Relaxed surfaces of CoGaMn (P3m1)

Miller indices refer to the conventional cell with roughly a = 4.1 Å, c = 5.0 Å. A slab's termination, or an adsorbate's site, needn't be the most stable one. Unless it was free, the lattice is the bulk crystal's, which may come from another functional.

A (11-20) slab (10 Co, 10 Ga and 10 Mn atoms, net moment 6.9 μB), relaxed in RPBE:
30
Lattice="5.1071 0 0 0 7.1421 0 0 0 22.527" pbc="T T F"
Ga 4.208 2.26 6.804
Ga 0.88 4.855 7.024
Mn 2.417 0.044 7.067
Mn 3.433 4.76 7.064
Co 1.663 2.477 7.19
Co 5.005 7.141 7.341
Mn 3.456 1.189 9.116
Ga 0.942 1.217 9.211
Co 0.002 3.535 9.187
Mn 2.555 3.581 9.168
Co 1.718 5.964 9.21
Ga 4.252 5.884 9.257
Co 0.066 0.001 11.263
Co 1.754 2.376 11.263
Ga 4.279 2.358 11.263
Ga 0.896 4.733 11.263
Mn 3.385 4.711 11.263
Mn 2.621 7.139 11.263
Ga 0.942 1.217 13.316
Co 0.002 3.535 13.34
Ga 4.252 5.884 13.27
Co 1.718 5.964 13.317
Mn 3.456 1.189 13.411
Mn 2.555 3.581 13.359
Co 5.005 7.141 15.186
Co 1.663 2.477 15.337
Mn 2.417 0.044 15.46
Mn 3.433 4.76 15.463
Ga 0.88 4.855 15.503
Ga 4.208 2.26 15.723

A (11-20) slab with O added as an adsorbate (20 Co, 20 Ga, 20 Mn and 1 O atoms, net moment 14.3 μB), relaxed in RPBE with the first 36 atoms held:
61
Lattice="5.1071 7.1421 0 -5.1071 7.1421 0 0 0 22.527" pbc="T T F"
Ga -0.899 2.26 5.554
Ga -0.899 9.402 5.554
Mn -1.675 4.76 5.814
Ga 0.88 4.855 5.774
Mn -2.69 7.186 5.817
Mn 2.417 7.186 5.817
Mn -1.675 11.902 5.814
Ga 0.88 11.997 5.774
Co 1.663 2.477 5.94
Co 1.663 9.619 5.94
Co -0.102 7.141 6.091
Co 5.005 7.141 6.091
Co 0.002 3.535 7.937
Mn -2.552 3.581 7.918
Mn 2.555 3.581 7.918
Mn -1.651 8.331 7.866
Mn 3.456 8.331 7.866
Co 0.002 10.677 7.937
Ga -0.855 5.884 8.007
Co -3.389 5.964 7.96
Co 1.718 5.964 7.96
Ga -4.165 8.359 7.961
Ga 0.942 8.359 7.961
Ga -0.855 13.026 8.007
Ga -0.828 2.358 10.013
Mn -1.723 4.711 10.013
Ga 0.896 4.733 10.013
Co -5.041 7.143 10.013
Mn -2.486 7.139 10.013
Co 0.066 7.143 10.013
Mn 2.621 7.139 10.013
Co -3.354 9.518 10.013
Ga -0.828 9.5 10.013
Co 1.754 9.518 10.013
Mn -1.723 11.853 10.013
Ga 0.896 11.876 10.013
Ga -0.848 5.881 12.013
Co 1.738 5.966 12.042
Ga -0.845 13.013 12.024
Co 0.028 3.524 12.067
Mn -2.515 3.566 12.099
Co -3.383 5.961 12.067
Ga -4.178 8.334 12.114
Mn 3.447 8.318 12.139
Ga 0.948 8.351 12.071
Mn -2.522 10.717 12.121
Co 0.02 10.671 12.085
Mn -1.653 8.324 12.163
Co -0.039 7.1 13.935
Co 1.782 9.527 14.089
Co -3.361 9.576 14.125
Co -0.071 14.103 14.053
Mn -1.541 4.75 14.236
Ga 0.989 4.808 14.155
Mn -2.616 7.138 14.218
Mn 2.475 7.162 14.206
Ga 1.043 11.848 14.153
Mn -1.535 11.895 14.333
Ga -0.787 2.255 14.385
Ga -0.804 9.369 14.466
O 3.718 6.383 15.324

A (11-20) slab (20 Co, 20 Ga and 20 Mn atoms, net moment 13.7 μB), relaxed in RPBE with the first 36 atoms held:
60
Lattice="5.1071 7.1421 0 -5.1071 7.1421 0 0 0 22.527" pbc="T T F"
Ga -0.899 2.26 5.554
Ga -0.899 9.402 5.554
Mn -1.675 4.76 5.814
Ga 0.88 4.855 5.774
Mn -2.69 7.186 5.817
Mn 2.417 7.186 5.817
Mn -1.675 11.902 5.814
Ga 0.88 11.997 5.774
Co 1.663 2.477 5.94
Co 1.663 9.619 5.94
Co -0.102 7.141 6.091
Co 5.005 7.141 6.091
Co 0.002 3.535 7.937
Mn -2.552 3.581 7.918
Mn 2.555 3.581 7.918
Mn -1.651 8.331 7.866
Mn 3.456 8.331 7.866
Co 0.002 10.677 7.937
Ga -0.855 5.884 8.007
Co -3.389 5.964 7.96
Co 1.718 5.964 7.96
Ga -4.165 8.359 7.961
Ga 0.942 8.359 7.961
Ga -0.855 13.026 8.007
Ga -0.828 2.358 10.013
Mn -1.723 4.711 10.013
Ga 0.896 4.733 10.013
Co -5.041 7.143 10.013
Mn -2.486 7.139 10.013
Co 0.066 7.143 10.013
Mn 2.621 7.139 10.013
Co -3.354 9.518 10.013
Ga -0.828 9.5 10.013
Co 1.754 9.518 10.013
Mn -1.723 11.853 10.013
Ga 0.896 11.876 10.013
Ga -0.859 5.885 12.023
Ga -0.859 13.027 12.022
Co -0.001 3.535 12.089
Mn -2.556 3.581 12.103
Mn 2.551 3.582 12.105
Co -3.392 5.963 12.065
Co 1.715 5.964 12.065
Ga -4.164 8.36 12.068
Ga 0.943 8.36 12.068
Co -0.001 10.677 12.088
Mn -1.649 8.334 12.164
Mn 3.458 8.333 12.164
Co -0.092 7.133 13.937
Co 5.014 7.13 13.936
Co 1.68 2.468 14.087
Co 1.681 9.611 14.085
Mn -1.666 4.74 14.21
Mn -2.679 7.174 14.207
Mn 2.426 7.175 14.207
Mn -1.666 11.888 14.212
Ga 0.889 4.846 14.252
Ga 0.889 11.986 14.253
Ga -0.882 2.245 14.483
Ga -0.881 9.392 14.481
